Relaxed structures from a DFT study of these cases:
- an O vacancy with added S near the interface of amorphous Al2O3 on amorphous InGaZnO4
- an O vacancy near the interface of amorphous Al2O3 on amorphous InGaZnO4

They can include metastable forms and reference structures, such as a clean host or a free molecule. Learned potentials proposed many of the starting structures, and made any amorphous part.

A periodic cell (Al52Ga20In20O157SZn20, charge +2), relaxed in r2SCAN:
270
Lattice="11 0 0 0 11 0 0 0 25.6374" pbc="T T T"
O 7.595 9.489 0.23
O 0.299 9.922 0.245
Ga 8.315 3.748 0.325
In 2.59 3.946 0.508
Zn 7 0.27 0.714
Zn 3.599 0.527 0.696
O 5.716 7.176 0.661
Ga 5.709 5.292 1.089
O 8.992 5.319 1.101
In 3.592 7.5 1.093
In 9.429 9.095 1.064
O 5.886 3.232 1.186
In 10.967 6.144 1.186
O 1.408 7.721 1.159
O 3.856 5.372 1.357
O 3.125 2.196 1.641
O 9.089 2.646 1.619
Zn 10.985 2.894 1.645
O 3.357 9.803 1.605
O 0.428 0.974 1.763
Zn 1.479 9.649 1.848
O 0.943 4.459 2.176
O 5.824 0.28 2.357
O 9.624 7.546 2.544
O 8.776 10.62 2.46
Ga 5.772 2.112 2.574
O 6.394 5.553 2.883
Zn 8.445 5.81 2.945
Ga 10.352 0.317 3.088
O 4.299 7.687 3.104
Ga 2.831 2.01 3.423
Zn 8.822 2.862 3.509
O 0.369 9.723 3.478
In 4.282 9.871 3.492
O 1.007 6.688 3.709
O 7.124 2.09 3.845
O 4.572 2.686 3.892
Zn 4.941 4.701 3.944
Ga 1.308 4.845 3.97
Ga 10.716 7.98 3.977
In 7.373 10.922 4.148
O 2.926 0.358 4.173
Zn 2.832 7.107 4.225
O 9.32 4.535 4.258
In 6.03 7.319 4.301
O 1.615 2.975 4.353
O 10.061 1.445 4.51
O 6.018 9.389 4.494
O 3.165 5.181 4.58
O 7.921 6.896 5.012
Zn 1.584 10.2 4.974
O 2.909 8.814 5.104
Ga 5.69 2.412 5.484
O 6.103 4.232 5.534
O 8.743 10.048 5.506
Zn 0.065 2.897 5.614
O 10.661 8.112 5.788
O 0.787 4.839 5.879
In 8.207 4.971 5.934
O 6.595 0.915 5.979
O 5.044 6.787 6.124
In 2.738 4.011 6.359
In 9.735 0.499 6.557
O 4.094 2.311 6.577
In 8.646 8.225 6.602
Zn 0.219 6.452 6.696
O 0.802 10.72 6.673
In 3.81 8.224 6.889
Zn 2.674 0.87 7.027
O 9.67 2.587 7.035
O 1.453 2.483 7.146
Zn 5.57 5.308 7.331
O 4.104 10.341 7.287
O 9.348 6.241 7.37
O 1.708 7.555 7.56
O 6.947 8.789 7.749
Ga 0.726 9.162 7.698
In 6.28 10.79 7.657
O 7.355 4.366 7.772
O 3.898 4.466 8.101
O 8.36 0.352 8.224
O 10.028 8.903 8.418
In 7.994 2.489 8.454
Ga 4.287 2.628 8.524
O 5.966 1.823 8.627
In 0.175 3.002 8.722
Zn 8.461 5.446 8.97
O 4.102 8.226 9.004
O 3.215 1.093 9.09
O 1.811 9.674 9.207
Ga 3.729 10.118 9.156
O 5.807 6.007 9.258
O 10.847 1.055 9.397
Zn 2.104 7.54 9.542
In 6.203 8.04 9.52
O 9.38 3.779 9.611
Ga 9.865 7.802 9.91
O 5.528 10.33 9.874
Zn 1.52 0.438 9.997
O 1.583 3.792 10.035
In 9.278 0.003 10.149
O 8.172 7.004 10.131
Ga 4.462 5.192 10.186
O 0.33 6.799 10.325
O 4.429 3.307 10.393
Zn 5.949 1.384 10.535
O 7.899 1.564 10.59
O 3.029 6.331 10.774
O 9.636 9.22 11.14
Ga 2.769 2.871 11.199
O 3.204 9.252 11.489
In 9.082 2.946 11.598
In 1.082 5.202 11.579
O 2.015 1.263 11.662
Zn 7.318 6.194 11.836
Ga 4.121 7.427 11.931
Zn 4.879 10.253 11.859
O 5.276 5.874 11.958
O 5.735 8.487 12.046
O 5.054 1.109 12.219
O 10.881 3.485 12.331
O 9.994 0.835 12.373
O 8.046 4.548 12.407
O 2.754 4.103 12.555
Ga 9.72 8.55 12.852
Ga 2.088 9.102 12.939
Ga 0.75 1.159 12.985
O 8.148 7.579 13.081
O 0.511 8.073 13.161
Zn 4.316 4.778 13.363
O 7.604 2.149 13.524
O 3.22 7.675 13.53
Ga 5.753 1.974 13.643
O 0.566 5.455 13.653
Ga 6.66 8.447 13.721
O 1.532 10.604 13.836
In 8.634 0.474 13.971
O 5.798 3.761 14.063
Al 10.961 3.849 14.119
Al 7.679 4.035 14.054
O 6.525 10.252 14.201
O 9.511 9.641 14.282
O 0.782 2.268 14.417
Al 0.654 6.912 14.537
O 9.312 3.7 14.876
O 7.427 5.592 15.015
O 4.142 5.787 15.232
O 5.745 7.708 15.232
O 3.623 9.615 15.176
O 5.13 1.348 15.307
Al 3.714 7.637 15.31
Al 5.174 10.559 15.366
O 10.214 7.221 15.477
O 1.997 6.857 15.635
Al 2.046 10.438 15.574
O 3.099 3.458 15.754
Al 5.819 5.77 15.824
Al 9.927 9.008 15.915
Al 1.538 2.547 16.04
O 0.585 4.141 16.025
Al 2.522 5.138 16.003
Al 8.653 6.514 15.999
O 2.275 0.992 16.282
O 8.272 8.302 16.331
O 0.631 9.557 16.282
S 9.275 0.503 16.381
Al 4.618 2.773 16.389
Al 9.747 3.581 16.685
O 10.376 1.691 16.756
O 5.719 4.162 16.759
O 5.592 9.802 16.892
Al 6.628 8.318 16.964
O 8.925 5.176 17.159
O 8.006 2.859 17.329
O 6.676 6.452 17.35
O 3.927 7.7 17.254
Al 7.251 4.427 17.628
O 2.781 10.19 17.734
O 2.507 5.252 17.768
O 4.312 1.957 17.912
Al 4.225 9.303 17.925
O 1.547 2.602 18.01
Al 7.933 1.321 18.118
Al 1.018 9.611 18.072
Al 2.647 1.054 18.167
Al 2.743 6.893 18.342
O 10.332 3.545 18.493
Al 1.177 4.341 18.625
O 1.403 7.975 18.557
O 10.254 9.169 18.613
O 6.512 0.537 18.676
O 6.805 8.535 18.74
O 0.896 0.246 18.834
Al 10.929 1.845 18.788
O 0.144 5.782 18.868
O 9.338 0.976 19.099
Al 9.488 5.091 19.234
Al 7.242 6.824 19.185
O 7.492 4.806 19.334
O 8.983 6.874 19.33
Al 10.732 7.483 19.29
Al 5.123 1.537 19.489
O 4.59 9.343 19.679
Al 9.526 10.325 19.75
O 3.372 0.911 19.894
O 3.496 6.745 19.929
Al 6.413 9.966 19.861
O 1.925 4.265 20.314
O 6.044 2.817 20.438
O 5.977 6.417 20.366
O 0.549 1.944 20.498
O 8.026 10.167 20.564
Al 1.025 0.209 20.776
Al 6.179 4.646 20.809
Al 4.87 7.771 20.792
O 5.59 0.373 20.892
O 9.809 4.725 20.949
O 2.113 9.776 20.863
O 0.145 7.493 21.014
Al 3.795 10.499 20.984
Al 2.986 5.495 21.06
O 10.502 10.381 21.152
Al 1.376 3.051 21.51
O 6.228 8.794 21.491
O 4.411 4.582 21.624
Al 6.63 1.672 21.847
Al 0.088 5.806 21.84
Al 1.694 8.191 21.802
O 3.634 8.241 22.034
O 1.863 6.29 22.158
Al 7.622 9.619 22.197
O 8.299 2.352 22.26
O 7.222 4.873 22.306
Al 8.904 4.212 22.405
O 2.747 2.483 22.522
O 1.056 0.482 22.579
O 0.488 4.016 22.651
O 3.906 10.951 22.784
Al 4.186 3.411 22.945
Al 10.652 10.256 22.935
O 7.003 0.114 23.029
O 9.096 9.089 23.037
O 5.649 2.438 23.135
O 9.806 5.954 23.099
Al 2.52 0.885 23.35
O 0.803 8.861 23.301
O 5.049 6.426 23.588
Al 6.61 5.764 23.726
Al 4.169 7.895 23.662
Al 9.302 7.468 23.795
Al 5.379 10.824 23.78
Al 8.748 1.745 23.887
O 10.035 0.55 24.212
O 9.351 3.556 24.209
O 7.6 7.173 24.212
Al 0.134 3.956 24.348
O 5.381 9.116 24.271
O 4.093 3.498 24.707
O 2.851 8.029 24.788
O 2.187 0.548 25.002
Al 5.748 2.658 25.033
Al 1.071 8.389 25.038
O 6.719 4.608 25.104
O 5.234 0.826 25.246
O 7.537 1.965 25.187
O 1.024 5.173 25.228
Al 6.581 8.225 25.23
O 10.293 7.664 25.255
O 0.62 2.593 25.358
Al 0.479 0.758 25.527

A periodic cell (Al52Ga20In20O157SZn20, charge +1, net moment 1 μB), relaxed in r2SCAN:
270
Lattice="11 0 0 0 11 0 0 0 25.6374" pbc="T T T"
O 7.592 9.49 0.224
Ga 8.311 3.76 0.32
O 0.287 9.921 0.25
In 2.584 3.952 0.502
Zn 6.972 0.262 0.697
Zn 3.565 0.536 0.677
O 5.713 7.191 0.662
Ga 5.704 5.305 1.086
O 8.98 5.337 1.101
In 3.585 7.513 1.093
O 1.398 7.724 1.15
In 9.422 9.092 1.064
O 5.867 3.235 1.181
In 10.959 6.148 1.178
O 3.849 5.386 1.329
O 3.096 2.199 1.638
O 9.09 2.668 1.617
Zn 10.993 2.897 1.645
O 3.346 9.815 1.601
O 0.415 0.974 1.751
Zn 1.47 9.646 1.856
O 0.937 4.475 2.183
O 5.827 0.285 2.355
O 8.787 10.615 2.46
Ga 5.793 2.117 2.572
O 9.634 7.552 2.55
O 6.397 5.56 2.876
Zn 8.45 5.819 2.956
Ga 10.361 0.313 3.089
O 4.295 7.697 3.101
Ga 2.842 2.022 3.431
Zn 8.84 2.884 3.512
O 0.385 9.732 3.5
In 4.275 9.88 3.493
O 1.024 6.715 3.723
O 7.15 2.092 3.831
O 4.59 2.69 3.885
Zn 4.975 4.7 3.973
Ga 1.323 4.871 3.975
Ga 10.716 7.991 3.995
In 7.372 10.916 4.133
O 2.912 0.364 4.168
O 9.342 4.554 4.265
Zn 2.85 7.123 4.256
In 6.032 7.32 4.301
O 1.631 3.002 4.357
O 10.089 1.468 4.495
O 6.02 9.386 4.475
O 3.19 5.195 4.567
O 7.928 6.905 5.016
Zn 1.591 10.201 5.024
O 2.935 8.832 5.125
Ga 5.718 2.418 5.487
O 6.157 4.231 5.536
O 8.757 10.049 5.481
Zn 0.105 2.936 5.64
O 10.652 8.132 5.804
O 6.589 0.891 5.947
O 0.825 4.884 5.896
In 8.253 4.991 5.963
O 5.065 6.812 6.135
In 2.776 4.031 6.362
In 9.746 0.536 6.494
O 4.131 2.317 6.564
In 8.649 8.238 6.611
Zn 0.259 6.504 6.731
O 0.799 10.738 6.714
In 3.85 8.266 6.917
O 9.704 2.626 7.029
Zn 2.73 0.906 7.061
O 1.48 2.506 7.157
O 4.139 10.371 7.313
Zn 5.623 5.362 7.372
O 9.379 6.294 7.394
O 1.717 7.633 7.603
In 6.314 10.821 7.67
O 7.41 4.422 7.801
O 7.007 8.818 7.809
Ga 0.762 9.242 7.832
O 3.962 4.492 8.033
O 8.404 0.397 8.152
In 8.068 2.545 8.497
Ga 4.372 2.691 8.517
O 6.045 1.866 8.622
O 10.082 9.025 8.621
In 0.217 3.049 8.751
Zn 8.518 5.51 9.027
O 4.155 8.269 9.017
O 3.294 1.159 9.076
Ga 3.809 10.165 9.212
O 5.906 6.059 9.297
O 1.895 9.752 9.276
O 10.892 1.136 9.524
O 9.435 3.821 9.648
Zn 2.226 7.568 9.564
In 6.264 8.102 9.618
O 5.605 10.379 9.88
Zn 1.603 0.535 9.995
O 1.659 3.853 10.013
In 9.326 10.929 10.012
Ga 9.961 7.894 10.14
O 8.292 7.056 10.229
Ga 4.657 5.239 10.336
O 4.524 3.38 10.368
O 0.462 6.908 10.39
Zn 6.074 1.357 10.531
O 8.035 1.536 10.556
O 3.15 6.35 10.784
Ga 2.878 2.965 11.169
O 9.698 9.355 11.314
O 2.211 1.329 11.632
In 1.151 5.259 11.568
O 3.324 9.298 11.56
In 9.161 2.876 11.684
O 5.873 8.347 11.848
Zn 7.494 6.303 11.948
Ga 4.196 7.422 11.963
Zn 4.982 10.289 12.027
O 5.355 5.835 12.076
O 5.204 1.209 12.197
O 10.959 3.584 12.315
O 8.133 4.592 12.401
O 10.166 0.934 12.639
O 2.789 4.146 12.564
Ga 0.962 1.246 12.932
Ga 2.182 9.14 12.998
Ga 9.736 8.995 13.137
O 8.249 7.821 13.255
O 0.508 8.295 13.333
Zn 4.372 4.688 13.439
O 3.273 7.661 13.541
O 7.842 2.183 13.581
O 0.566 5.616 13.596
Ga 6.004 1.856 13.689
Ga 6.587 8.425 13.693
O 1.659 10.706 13.821
O 5.864 10.088 13.871
Al 7.716 4.03 14.021
O 5.879 3.677 14.074
Al 0.093 3.985 14.098
O 0.833 2.34 14.38
Al 0.664 7.008 14.585
In 9.546 1.28 14.659
O 9.681 9.937 14.726
O 9.426 3.709 14.858
O 7.456 5.566 15.01
O 5.746 7.649 15.24
O 5.114 1.302 15.284
O 4.143 5.737 15.266
Al 3.698 7.589 15.349
O 3.482 9.524 15.274
Al 5.013 10.509 15.354
O 10.266 7.212 15.611
Al 1.989 10.462 15.568
O 2.018 6.855 15.664
O 3.083 3.412 15.783
Al 5.829 5.718 15.835
S 7.844 0.067 15.946
O 0.713 4.284 15.951
Al 2.479 5.09 16.029
Al 8.68 6.473 15.99
Al 1.434 2.524 16.108
Al 9.946 8.929 16.239
O 2.276 0.983 16.315
O 0.662 9.578 16.349
Al 4.607 2.729 16.356
O 8.261 8.187 16.392
O 10.607 1.914 16.585
Al 9.8 3.563 16.708
O 5.745 4.094 16.745
Al 6.593 8.274 16.941
O 5.521 9.741 16.863
O 8.926 5.139 17.162
O 8.065 2.803 17.277
O 3.926 7.657 17.305
O 6.627 6.4 17.373
Al 7.267 4.346 17.621
O 2.507 5.232 17.807
O 2.83 10.209 17.837
Al 7.923 1.187 17.913
O 4.34 1.938 17.909
Al 4.228 9.26 17.955
O 1.599 2.616 18.062
Al 1.111 9.614 18.084
Al 2.688 1.07 18.173
Al 2.737 6.865 18.37
O 10.194 9.119 18.408
O 10.349 3.547 18.508
Al 10.925 1.811 18.625
O 1.399 7.971 18.597
O 6.51 0.536 18.7
Al 1.187 4.322 18.669
O 6.775 8.518 18.725
O 0.888 0.222 18.82
O 9.359 0.85 18.834
O 0.142 5.769 18.874
Al 7.22 6.796 19.148
Al 9.477 5.071 19.224
O 7.493 4.765 19.327
O 8.967 6.861 19.313
Al 10.721 7.452 19.262
Al 5.14 1.534 19.486
Al 9.518 10.287 19.637
O 4.596 9.331 19.709
Al 6.414 9.965 19.839
O 3.378 0.938 19.918
O 3.483 6.736 19.965
O 0.486 1.936 20.436
O 1.901 4.265 20.358
O 5.976 6.401 20.363
O 6.023 2.818 20.458
O 8.041 10.156 20.52
Al 0.999 0.217 20.716
Al 6.176 4.637 20.807
Al 4.877 7.763 20.803
O 5.597 0.364 20.906
O 9.79 4.736 20.946
O 2.106 9.785 20.855
O 0.128 7.5 20.992
Al 3.789 10.506 20.973
Al 2.971 5.488 21.095
O 10.496 10.332 21.058
Al 1.315 3.013 21.491
O 6.244 8.78 21.498
O 4.4 4.579 21.649
Al 6.625 1.674 21.837
Al 0.07 5.808 21.825
Al 1.687 8.195 21.784
O 3.626 8.243 22.036
O 1.833 6.298 22.171
Al 7.631 9.626 22.163
O 8.292 2.352 22.257
O 7.214 4.867 22.311
Al 8.901 4.208 22.403
O 1.011 0.491 22.527
O 2.706 2.472 22.516
O 0.441 3.987 22.643
O 3.887 10.95 22.778
Al 4.162 3.378 22.933
Al 10.635 10.248 22.871
O 7.017 0.113 23.025
O 9.099 9.089 23.006
O 5.632 2.41 23.137
O 9.8 5.957 23.097
Al 2.479 0.866 23.318
O 0.796 8.875 23.284
O 5.048 6.449 23.596
Al 6.602 5.769 23.721
Al 4.16 7.914 23.663
Al 9.295 7.473 23.783
Al 5.373 10.839 23.76
Al 8.725 1.731 23.882
O 10.021 0.54 24.187
O 9.33 3.555 24.216
O 7.596 7.179 24.206
Al 0.117 3.945 24.344
O 5.372 9.134 24.269
O 4.078 3.487 24.697
O 2.841 8.047 24.786
O 2.156 0.534 24.973
Al 5.732 2.655 25.033
Al 1.059 8.403 25.027
O 6.709 4.617 25.105
O 5.217 0.823 25.243
O 7.522 1.962 25.189
O 1.01 5.161 25.223
O 10.286 7.671 25.242
Al 6.572 8.232 25.217
O 0.601 2.584 25.354
Al 0.454 0.751 25.515

A periodic cell (Al52Ga20In20O157SZn20, charge +1, net moment 1 μB), relaxed in r2SCAN:
270
Lattice="11 0 0 0 11 0 0 0 25.6374" pbc="T T T"
O 7.621 9.502 0.224
O 0.326 9.933 0.243
Ga 8.334 3.769 0.338
In 2.604 3.957 0.516
Zn 7.048 0.285 0.745
Zn 3.628 0.539 0.718
O 5.734 7.183 0.66
Ga 5.725 5.299 1.101
O 9.006 5.34 1.112
In 3.61 7.513 1.104
In 9.453 9.108 1.069
O 5.899 3.242 1.19
In 10.986 6.159 1.21
O 1.427 7.735 1.162
O 3.871 5.386 1.348
O 3.137 2.21 1.648
O 9.112 2.663 1.618
O 3.377 9.807 1.604
Zn 0.008 2.902 1.66
O 0.442 0.982 1.764
Zn 1.498 9.662 1.86
O 0.968 4.469 2.176
O 5.833 0.296 2.353
O 8.784 10.649 2.435
O 9.641 7.565 2.547
Ga 5.787 2.127 2.585
O 6.407 5.554 2.885
Zn 8.458 5.832 2.967
Ga 10.362 0.326 3.091
O 4.309 7.688 3.11
Ga 2.841 2.026 3.434
Zn 8.842 2.877 3.515
O 0.38 9.736 3.481
In 4.29 9.875 3.503
O 1.016 6.699 3.696
O 7.148 2.103 3.839
O 4.583 2.697 3.898
Zn 4.958 4.713 3.967
Ga 1.317 4.855 3.978
Ga 10.728 7.992 3.988
In 7.38 10.935 4.147
O 2.927 0.363 4.156
Zn 2.843 7.113 4.239
O 1.611 2.985 4.35
O 9.353 4.549 4.258
In 6.042 7.322 4.315
O 10.074 1.462 4.503
O 6.037 9.39 4.477
O 3.174 5.187 4.583
O 7.943 6.893 5.001
Zn 1.595 10.213 4.991
O 2.922 8.826 5.105
Ga 5.686 2.426 5.502
O 6.122 4.238 5.542
O 8.766 10.057 5.48
Zn 0.076 2.922 5.628
O 10.674 8.124 5.797
O 0.804 4.865 5.883
In 8.24 4.97 5.947
O 6.564 0.905 5.954
O 5.044 6.792 6.128
In 2.748 4.046 6.388
In 9.743 0.519 6.542
O 4.092 2.337 6.588
In 8.655 8.239 6.6
Zn 0.234 6.471 6.724
O 0.811 10.739 6.685
In 3.818 8.238 6.902
O 9.672 2.613 7.029
Zn 2.668 0.895 7.052
O 1.456 2.511 7.155
Zn 5.594 5.327 7.346
O 4.095 10.363 7.296
O 9.362 6.259 7.379
O 1.718 7.577 7.578
O 6.945 8.804 7.731
Ga 0.736 9.187 7.726
In 6.274 10.807 7.656
O 7.37 4.385 7.782
O 3.917 4.487 8.124
O 8.357 0.371 8.193
O 10.035 8.928 8.446
In 8.008 2.506 8.468
Ga 4.3 2.645 8.539
O 5.977 1.835 8.624
In 0.186 3.019 8.741
Zn 8.48 5.461 8.983
O 4.114 8.246 9.016
O 3.21 1.124 9.106
O 1.819 9.698 9.23
Ga 3.732 10.141 9.168
O 5.833 6.023 9.27
O 10.835 1.078 9.433
In 6.231 8.061 9.525
O 9.392 3.791 9.626
Zn 2.135 7.555 9.564
Ga 9.9 7.804 9.936
O 5.518 10.364 9.894
Zn 1.51 0.457 10.021
O 1.61 3.789 10.056
In 9.261 10.964 10.101
Ga 4.49 5.204 10.195
O 8.206 7.011 10.155
O 0.372 6.805 10.346
O 4.463 3.316 10.41
Zn 5.968 1.388 10.545
O 7.919 1.556 10.598
O 3.061 6.338 10.798
Ga 2.801 2.866 11.211
O 9.696 9.226 11.167
O 3.21 9.247 11.506
In 9.112 2.934 11.606
In 1.122 5.208 11.6
O 2.034 1.264 11.689
Zn 7.354 6.193 11.843
Zn 4.877 10.272 11.87
O 5.311 5.891 11.98
Ga 4.149 7.44 11.955
O 5.739 8.522 12.105
O 5.068 1.126 12.244
O 10.891 3.533 12.349
O 10.017 0.871 12.424
O 8.062 4.538 12.424
O 2.789 4.093 12.572
Ga 9.741 8.546 12.869
Ga 0.775 1.156 13.016
Ga 2.098 9.098 12.952
O 8.169 7.576 13.112
O 0.533 8.068 13.194
Zn 4.349 4.785 13.361
O 7.618 2.157 13.572
O 3.24 7.682 13.559
Ga 5.768 1.989 13.664
O 0.657 5.449 13.709
Ga 6.684 8.457 13.745
O 1.559 10.603 13.864
In 8.642 0.464 13.979
O 5.816 3.775 14.102
Al 10.989 3.859 14.132
Al 7.706 4.034 14.072
O 9.541 9.639 14.303
O 6.573 10.26 14.252
O 0.819 2.288 14.435
Al 0.693 6.919 14.57
O 9.345 3.719 14.898
O 7.454 5.588 15.046
O 3.656 9.623 15.211
O 5.15 1.357 15.333
O 4.165 5.795 15.255
Al 3.743 7.646 15.331
O 5.774 7.712 15.266
Al 5.207 10.57 15.391
O 10.247 7.219 15.505
Al 2.073 10.44 15.594
O 2.027 6.877 15.683
O 3.12 3.465 15.782
Al 5.842 5.77 15.841
Al 9.953 9.008 15.93
Al 2.551 5.149 16.02
Al 8.684 6.514 16.016
Al 1.561 2.555 16.061
O 0.604 4.143 16.076
O 2.293 0.995 16.305
O 0.657 9.561 16.307
S 9.299 0.507 16.396
Al 4.642 2.781 16.407
O 8.301 8.298 16.356
Al 9.779 3.59 16.702
O 10.401 1.696 16.778
O 5.738 4.168 16.789
O 5.622 9.811 16.919
Al 6.651 8.318 16.978
O 8.954 5.184 17.187
O 8.032 2.868 17.345
O 3.96 7.707 17.28
O 6.699 6.45 17.376
Al 7.276 4.436 17.644
O 2.536 5.257 17.788
O 2.804 10.197 17.76
O 4.335 1.962 17.931
Al 4.251 9.312 17.942
O 1.572 2.604 18.037
Al 7.962 1.326 18.126
Al 1.042 9.617 18.093
Al 2.67 1.06 18.186
Al 2.767 6.901 18.355
O 10.356 3.549 18.517
Al 1.197 4.348 18.63
O 1.427 7.981 18.579
O 10.278 9.175 18.637
O 6.54 0.546 18.692
Al 10.952 1.851 18.806
O 6.831 8.539 18.757
O 0.917 0.251 18.855
O 0.166 5.79 18.88
O 9.36 0.985 19.119
Al 9.511 5.096 19.248
Al 7.266 6.829 19.2
Al 10.754 7.488 19.307
O 7.517 4.809 19.353
O 9.005 6.879 19.354
Al 5.148 1.541 19.504
O 4.615 9.349 19.695
Al 9.55 10.335 19.768
O 3.395 0.916 19.913
O 3.52 6.754 19.944
Al 6.439 9.971 19.874
O 1.943 4.274 20.325
O 5.999 6.421 20.379
O 0.57 1.95 20.518
O 6.067 2.821 20.451
O 8.05 10.173 20.579
Al 1.048 0.217 20.793
Al 6.203 4.65 20.819
Al 4.895 7.776 20.806
O 5.615 0.377 20.905
O 2.134 9.782 20.876
O 9.834 4.729 20.963
O 0.168 7.498 21.03
Al 3.818 10.501 21
Al 3.009 5.501 21.069
O 10.524 10.392 21.171
Al 1.399 3.062 21.522
O 6.255 8.797 21.504
O 4.432 4.585 21.629
Al 1.717 8.198 21.815
Al 6.654 1.676 21.861
Al 0.113 5.812 21.855
O 3.658 8.258 22.044
O 1.89 6.299 22.169
Al 7.644 9.626 22.212
O 8.321 2.359 22.271
O 7.243 4.88 22.316
Al 8.924 4.221 22.417
O 2.77 2.49 22.529
O 1.083 0.486 22.596
O 0.517 4.03 22.665
O 3.931 10.96 22.798
O 7.023 0.12 23.039
Al 4.209 3.418 22.953
O 9.119 9.097 23.048
Al 10.676 10.264 22.952
O 5.672 2.446 23.143
O 9.826 5.964 23.108
O 0.826 8.867 23.31
Al 2.547 0.895 23.365
O 5.07 6.433 23.576
Al 6.629 5.774 23.735
Al 4.191 7.902 23.672
Al 9.322 7.476 23.807
Al 5.403 10.832 23.798
Al 8.772 1.76 23.901
O 10.057 0.563 24.22
O 9.373 3.569 24.214
O 7.619 7.184 24.216
O 5.402 9.122 24.278
Al 0.154 3.971 24.36
O 4.112 3.507 24.712
O 2.871 8.032 24.791
O 2.215 0.564 25.016
Al 5.767 2.663 25.045
Al 1.092 8.395 25.049
O 6.739 4.618 25.109
O 7.559 1.976 25.196
O 1.038 5.191 25.236
Al 6.604 8.236 25.241
O 5.255 0.838 25.255
O 10.314 7.674 25.261
O 0.642 2.606 25.362
Al 0.505 0.77 25.537
